Relaxed surfaces of GeZn2O4 (R-3)

Miller indices refer to the conventional cell with roughly a = 14.2 Å, c = 9.5 Å. A slab's termination, or an adsorbate's site, needn't be the most stable one. Unless it was free, the lattice is the bulk crystal's, which may come from another functional.

A (21-31) slab (18 Ge, 72 O and 36 Zn atoms), relaxed in r2SCAN:
126
Lattice="8.8176 0 0 0.7252 15.1037 0 0 0 26.2599" pbc="T T F"
O 1.566 1.251 7.311
O 2.698 8.086 7.336
O 5.565 8.511 7.467
O 8.997 12.959 7.476
O 8.492 3.429 7.567
Zn 1.29 14.507 7.618
Zn 3.354 1.629 7.71
O 4.784 2.791 7.667
Zn 2.351 6.415 7.897
O 8.698 8.564 7.948
Zn 7.075 9.458 7.893
O 2.945 13.402 8.057
Ge 4.05 8.672 8.25
Zn 2.346 11.583 8.308
Ge 0.426 2.128 8.391
Zn 7.78 4.887 8.408
O 3.078 4.842 8.546
O 3.777 10.376 8.703
O 6.896 11.203 8.708
O 8.351 0.672 8.791
Ge 4.652 4.055 8.822
O 6 5.217 8.949
Ge 8.321 12.232 8.901
O 0.496 6.039 9.005
O 3.586 0.473 9.282
Ge 8.891 7.762 9.442
O 0.855 11.192 9.395
Ge 3.571 14.027 9.579
O 4.14 7.643 9.739
Zn 5.223 11.173 9.753
O 1.138 2.807 9.9
Zn 1.726 4.62 9.975
Zn 5.782 6.759 10.214
O 7.976 13.345 10.226
O 4.792 12.99 10.288
O 7.381 7.837 10.378
O 4.482 3.399 10.46
O 1.292 8.367 10.548
Zn 9.226 14.8 10.461
O 2.207 14.013 10.698
Zn 4.083 1.544 10.808
Zn 1.251 10.248 11.026
Zn 2.884 7.459 11.211
Zn 6.334 13.722 11.202
O 5.395 10.142 11.421
O 2.336 5.604 11.492
O 5.512 0.517 11.641
Zn 0.967 2.201 11.8
Zn 7.072 9.19 11.754
O 8.291 0.994 11.875
O 2.762 11.033 11.964
O 2.664 1.327 12.114
Zn 5.072 4.154 12.147
O 5.67 6.013 12.088
O 8.439 10.537 12.07
Zn 2.413 12.909 12.303
Ge 4.102 10.083 12.612
Ge 6.737 1.236 12.658
O 3.519 8.436 12.779
O 6.66 12.718 12.836
O 6.47 2.96 12.883
O 0.762 3.772 12.979
Ge 2.116 4.893 13.097
Ge 8.152 11.87 13.163
O 0.688 12.991 13.281
O 3.608 4.044 13.424
O 3.798 13.803 13.376
O 6.749 8.327 13.481
Ge 2.806 0.422 13.602
Ge 6.166 6.679 13.648
Zn 7.855 3.853 13.957
O 6.879 0.332 14.146
Zn 5.196 12.609 14.113
O 1.829 6.225 14.19
O 4.598 10.749 14.172
O 7.506 5.73 14.296
O 1.252 0.665 14.385
Zn 3.196 7.572 14.506
Zn 9.301 14.561 14.46
O 4.03 1.142 14.619
O 4.873 6.621 14.839
O 7.932 11.158 14.768
Zn 7.384 9.303 15.049
Zn 3.934 3.04 15.058
Zn 9.017 6.515 15.234
Zn 5.46 0.115 15.452
O 8.061 2.749 15.561
O 8.976 8.396 15.712
Zn 1.042 1.963 15.799
O 5.786 13.363 15.8
O 2.887 8.926 15.882
O 2.292 3.418 16.034
O 5.476 3.773 15.972
Zn 4.486 10.003 16.045
Zn 8.542 12.143 16.285
O 9.13 13.956 16.36
Zn 5.045 5.59 16.507
O 6.128 9.119 16.521
Ge 6.697 2.735 16.681
Ge 1.377 9.001 16.817
O 0.595 5.571 16.865
O 5.957 1.186 16.978
O 0.954 10.723 17.254
O 4.268 11.545 17.311
Ge 1.947 4.53 17.359
Ge 5.616 12.707 17.437
O 1.191 0.987 17.469
O 3.372 5.559 17.552
O 6.491 6.386 17.557
O 7.19 11.921 17.714
Zn 2.488 11.875 17.852
Ge 1.024 14.635 17.869
Zn 7.922 5.179 17.952
Ge 6.218 8.09 18.009
O 7.323 3.361 18.203
O 1.57 8.199 18.312
Zn 3.193 7.304 18.367
Zn 7.917 10.347 18.363
Zn 6.189 0.03 18.55
Zn 0.16 2.255 18.642
O 5.484 13.971 18.593
O 1.776 13.333 18.693
O 1.271 3.803 18.783
O 4.703 8.251 18.793
O 7.977 0.407 18.949
O 7.57 8.677 18.924

A (11-20) slab (12 Ge, 48 O and 24 Zn atoms), relaxed in r2SCAN:
84
Lattice="8.8176 0 0 3.4227 8.8783 0 0 0 28.3492" pbc="T T F"
O 7.62 1.08 7.056
O 2.285 1.872 7.222
O 3.358 4.566 7.292
Zn 0.616 1.225 7.391
Ge 2.642 3.262 8.165
Zn 3.701 5.92 8.459
Ge 7.186 1.367 8.718
O 6.868 3.076 9.098
O 10.138 3.886 9.219
O 5.828 0.407 9.322
O 8.79 1.016 9.378
Zn 8.298 4.285 9.42
O 7.991 6.208 9.4
Zn 9.464 7.405 9.49
O 3.704 2.786 9.552
O 5.224 5.701 9.606
O 11.321 6.85 9.577
O 6.096 8.441 9.68
Zn 3.983 0.911 9.939
Zn 5.294 3.775 9.983
Ge 6.468 6.828 10.122
Zn 0.51 0.643 11.141
Zn 1.779 3.55 11.09
Ge 2.707 6.632 11.326
O 8.605 4.138 11.661
O 9.869 7.201 11.716
O 2.924 4.972 11.836
O 4.439 0.84 11.903
O 5.795 3.66 11.869
O 6.748 6.63 11.857
O 7.608 1.398 11.983
O 1.841 1.836 11.951
O 3.893 7.727 11.96
Zn 6.173 0.173 12.404
Ge 7.365 3.072 12.387
Zn 8.481 5.988 12.429
Ge 3.166 1.325 12.995
Zn 4.371 4.261 13.029
Zn 5.409 7.247 13.126
O 3.652 2.709 13.98
O 6.05 8.865 13.987
O 7.38 3.168 14.148
O 4.86 5.711 14.202
O 6.19 0.014 14.362
O 8.588 6.169 14.369
Zn 6.831 1.631 15.223
Zn 7.869 4.618 15.32
Ge 9.074 7.553 15.354
Zn 3.76 2.89 15.92
Zn 6.067 8.705 15.945
Ge 4.875 5.806 15.962
O 8.347 1.151 16.389
O 10.4 7.042 16.398
O 4.632 7.48 16.367
O 7.801 8.039 16.446
O 5.492 2.248 16.492
O 9.316 3.906 16.514
O 6.446 5.218 16.48
O 2.371 1.678 16.633
O 3.636 4.74 16.688
Ge 9.533 2.246 17.023
Zn 11.731 8.236 17.208
Zn 10.461 5.328 17.259
Ge 5.773 2.05 18.227
Zn 6.946 5.103 18.367
Zn 8.257 7.967 18.41
O 6.144 0.437 18.669
O 7.016 3.177 18.743
O 0.92 2.028 18.772
O 8.536 6.092 18.797
Zn 2.776 1.474 18.859
O 4.249 2.671 18.949
Zn 3.942 4.593 18.929
O 3.45 7.862 18.971
O 6.412 8.471 19.028
O 2.102 4.993 19.13
O 5.372 5.802 19.252
Ge 5.054 7.511 19.632
Zn 8.539 2.958 19.89
Ge 9.598 5.617 20.184
Zn 11.624 7.653 20.958
O 8.882 4.312 21.057
O 9.955 7.006 21.127
O 4.621 7.798 21.294

A (3-1-21) slab (18 Ge, 72 O and 36 Zn atoms), relaxed in r2SCAN:
126
Lattice="8.8176 0 0 -0.7252 15.1037 0 0 0 26.3851" pbc="T T F"
O 8.171 4.293 6.945
O 3.291 0.597 7.184
O 5.716 9.287 7.197
O 2.68 9.644 7.37
Zn 2.019 1.976 7.475
Zn 7.909 5.984 7.573
Zn 4.734 1.968 7.779
O 3.356 3.276 7.972
Zn 1.873 8.089 8.028
Ge 4.218 9.22 8.043
O 6.548 2.216 8.188
O 0.173 7.459 8.195
Ge 7.977 3.248 8.302
Zn 6.662 10.468 8.267
O 3.295 13.002 8.297
O 0.431 2.021 8.382
O 6.97 12.259 8.423
O 3.685 7.607 8.649
Ge 2.768 14.577 8.57
O 6.664 6.747 8.834
O 4.668 0.588 9.389
Zn 6.552 0.813 9.548
O 1.898 5.112 9.526
Ge 3.15 3.969 9.607
Zn 4.89 6.542 9.612
Ge 7.881 7.781 9.578
O 4.578 10.171 9.562
O 1.426 14.644 9.725
O 7.228 14.758 9.705
O 7.887 4.098 9.848
O 7.583 9.475 9.765
Zn 3.832 11.944 9.773
Zn 0.71 0.768 9.894
Ge 6.882 13.049 9.933
O 4.716 4.655 10.012
Zn 0.468 5.236 10.748
O 5.286 12.971 10.689
O 2.907 2.625 10.77
Zn 6.272 3.967 10.908
O -0.249 7.033 11.01
O 8.131 12.48 11.055
Zn 1.11 13.269 11.107
Zn 4.252 1.326 11.183
O 2.445 11.868 11.243
O 5.448 7.488 11.29
Zn 4.893 9.38 11.297
O 6.214 1.973 11.352
Zn 7.906 10.584 11.362
O 0.177 1.639 11.524
O 0.636 9.804 12.198
Zn 1.634 2.638 12.299
O 6.244 10.321 12.349
Ge 7.521 1.345 12.422
Zn 4.867 13.705 12.427
O 1.106 4.471 12.481
Ge 2.13 10.689 12.511
O 3.439 15.044 12.468
O 6.411 5.02 12.561
O 3.406 9.491 12.592
Zn 0.152 8.012 12.71
Ge 5.996 6.738 12.763
O 0.809 14.243 12.798
O 6.488 14.788 12.816
O 1.605 7.038 13.569
O 7.283 7.583 13.588
Ge 2.096 15.088 13.622
Zn 7.94 13.814 13.675
O 2.407 1.702 13.824
O 4.686 12.335 13.793
O 7.712 2.251 13.904
O 4.653 6.782 13.917
Ge 5.962 11.137 13.874
Ge 1.296 5.377 13.963
Zn 3.225 8.122 13.958
O 1.848 11.505 14.036
Zn 7.184 4.084 14.087
O 7.456 12.022 14.187
O -0.177 5.084 14.861
O 2.604 4.75 15.033
Zn 0.186 11.242 15.023
O 5.647 9.958 15.142
Zn 3.2 12.446 15.088
O 2.644 14.338 15.095
Zn 4.566 5.397 15.202
Zn 6.982 8.557 15.278
O -0.039 9.346 15.33
O -0.476 14.793 15.375
Zn 2.546 2.756 15.477
Zn 8.35 1.486 15.637
O 5.91 4.097 15.615
O 2.806 8.855 15.696
O 4.102 2.068 16.373
O 0.931 2.625 16.537
Zn 8.107 5.955 16.491
Ge 1.21 8.778 16.452
Zn 4.261 9.883 16.613
O 0.509 12.351 16.62
O 0.865 7.068 16.68
O 6.666 7.182 16.66
Zn 3.927 0.181 16.773
Ge 5.668 2.754 16.778
Zn 2.265 5.909 16.837
O 3.514 11.655 16.823
Ge 0.211 14.045 16.807
O 6.919 1.61 16.859
O 4.15 6.134 16.996
O 1.428 15.079 17.551
O 4.407 14.22 17.736
Ge 5.325 7.25 17.815
O 8.386 4.701 18.003
O 1.123 9.567 17.962
Ge 0.841 3.475 18.084
O 4.797 8.824 18.088
Zn 1.43 11.358 18.119
O 2.269 4.506 18.197
O 7.919 14.367 18.19
Ge 3.874 12.606 18.342
O 5.462 3.447 18.414
Zn 6.219 13.737 18.357
Zn 4.084 4.755 18.606
Zn 0.908 0.739 18.812
Zn 6.798 4.746 18.91
O 5.412 12.182 19.015
O 5.527 6.125 19.202
O 2.377 12.539 19.188
O 0.647 2.429 19.44

A (10-10) slab (18 Ge, 72 O and 36 Zn atoms), relaxed in r2SCAN:
126
Lattice="9.5152 0 0 0 14.2502 0 0 0 26.215" pbc="T T F"
O 7.232 9.498 6.988
O 3.452 9.369 7.064
O 7.967 5.998 7.249
Zn 7.205 7.703 7.469
Zn 4.112 10.965 7.756
Ge 7.221 10.74 8.142
O 5.312 7.313 8.187
O 5.77 11.727 8.246
O 8.661 11.753 8.16
Ge 3.82 8.236 8.325
Zn 0.885 11.078 8.251
O 2.519 11.964 8.275
O 2.337 2.67 8.406
O 5.678 2.147 8.463
O 8.572 2.114 8.464
O 2.493 7.157 8.662
Zn 2.201 4.502 8.767
Ge 8.464 5.715 8.888
Zn 5.446 5.607 9.022
Zn 0.784 1.835 9.094
Zn 3.944 1.939 9.103
Zn 0.872 7.742 9.221
Ge 7.123 1.751 9.291
O 8.606 7.422 9.429
O 0.994 14.047 9.448
O 0.472 5.001 9.458
Ge 2.467 13.151 9.643
Zn 8.774 13.268 9.614
O 3.887 14.131 9.562
O 3.848 4.915 9.722
O 7.082 5 9.696
O 4.021 9.419 9.72
Zn 5.571 13.204 9.668
O 7.161 14.208 9.652
O 0.744 9.755 9.816
O 7.294 9.957 9.824
Zn 5.53 10.016 10.777
Zn 2.543 10.126 10.77
Ge 8.787 10.195 10.778
O 7.086 2.33 10.988
O 2.433 12.032 11.019
O 0.742 2.301 11.081
O 3.898 2.497 11.068
O 8.894 11.901 11.091
O 5.531 11.912 11.192
Zn 0.682 4.214 11.331
Ge 3.877 4.208 11.353
Zn 7.038 4.165 11.463
O 2.399 4.751 12.139
O 5.323 4.786 12.15
O 8.655 4.797 12.322
O 8.712 9.326 12.279
O 2.283 0.296 12.536
Zn 4.025 1.209 12.458
Zn 7.191 1.182 12.49
Ge 0.826 1.282 12.48
O 5.443 9.211 12.535
O 2.511 9.29 12.53
O 5.589 0.065 12.595
O 8.91 0.252 12.613
Ge 5.545 12.587 12.805
Zn 8.731 12.607 12.898
Zn 2.354 12.651 12.873
Zn 7.161 8.724 13.342
Zn 0.784 8.768 13.317
Ge 3.971 8.788 13.41
O 0.605 6.873 13.602
O 3.926 7.06 13.62
Ge 8.69 5.843 13.735
Zn 2.324 5.943 13.725
O 7.232 6.829 13.679
O 7.004 12.085 13.685
O 4.072 12.165 13.68
Zn 5.49 5.917 13.757
O 0.86 2.328 13.893
O 0.803 12.049 13.936
O 4.193 2.339 14.065
O 7.117 2.374 14.076
Zn 2.477 2.96 14.752
Ge 5.639 2.917 14.862
Zn 8.833 2.911 14.884
O 3.984 9.464 15.023
O 5.617 4.629 15.147
O 8.773 4.824 15.134
O 0.621 9.474 15.124
O 2.429 4.795 15.227
O 7.082 9.343 15.196
Ge 0.728 11.18 15.437
Zn 6.972 11.25 15.445
Zn 3.985 11.36 15.438
O 2.221 11.419 16.391
O 8.771 11.62 16.399
O 2.433 2.125 16.519
O 5.667 2.21 16.493
Zn 3.944 8.172 16.547
O 5.495 11.956 16.495
O 2.354 7.167 16.563
Zn 0.741 8.107 16.601
Ge 7.048 8.225 16.572
O 5.628 7.244 16.653
O 9.043 2.124 16.757
O 8.521 7.328 16.766
O 0.91 13.953 16.786
Ge 2.393 5.375 16.924
Zn 8.643 13.634 16.994
Zn 5.571 5.186 17.112
Zn 8.731 5.29 17.121
Zn 4.07 1.518 17.193
Ge 1.051 1.411 17.327
Zn 7.314 2.623 17.448
O 7.022 14.219 17.553
O 7.178 4.455 17.809
O 0.943 5.011 17.751
O 3.837 4.978 17.752
O 6.996 9.411 17.94
Ge 5.696 13.139 17.89
O 3.746 9.648 17.969
Zn 8.63 10.297 17.964
O 4.203 14.062 18.028
O 0.854 9.622 18.055
Ge 2.294 10.635 18.073
Zn 5.403 10.41 18.459
Zn 2.31 13.673 18.746
O 1.548 1.127 18.966
O 2.283 11.878 19.227
O 6.063 12.007 19.151
